Relaxed crystal structures

Si3N4 (Fd-3m), relaxed in HSE06:
{"group": "Fd-3m", "origin": 2, "cell": {"a": 7.711}, "sites": [["Si", "8a", 0.125, 0.125, 0.125], ["Si", "16d", 0.5, 0.5, 0.5], ["N", "32e", 0.2575, 0.2575, 0.2575]]}

ZrTi2N4 (Cmcm), relaxed in HSE06:
{"group": "Cmcm", "cell": {"a": 2.967, "b": 9.731, "c": 9.927}, "sites": [["Zr", "4c", 0, 0.1133, 0.25], ["Ti", "8f", 0, 0.3675, 0.0694], ["N", "4a", 0, 0, 0], ["N", "4c", 0, 0.4576, 0.25], ["N", "8f", 0, 0.2678, 0.6173]]}

Ba(N3)2 (P21/m), relaxed in HSE06:
{"group": "P2_1/m", "cell": {"a": 5.477, "b": 4.402, "c": 9.705, "beta": 99.1}, "sites": [["Ba", "2e", 0.1728, 0.25, 0.2186], ["N", "2e", 0.14, 0.25, 0.9029], ["N", "2e", 0.3489, 0.25, 0.8896], ["N", "2e", 0.5561, 0.25, 0.8787], ["N", "2e", 0.7115, 0.25, 0.339], ["N", "2e", 0.744, 0.25, 0.4606], ["N", "2e", 0.7762, 0.25, 0.5824]]}

Mg(N3)2 (Fddd), relaxed in HSE06:
{"group": "Fddd", "origin": 2, "cell": {"a": 6.926, "b": 9.006, "c": 18.118}, "sites": [["Mg", "8a", 0.125, 0.125, 0.125], ["N", "16g", 0.125, 0.125, 0.4343], ["N", "32h", -0.0427, 0.2632, 1.0644]]}
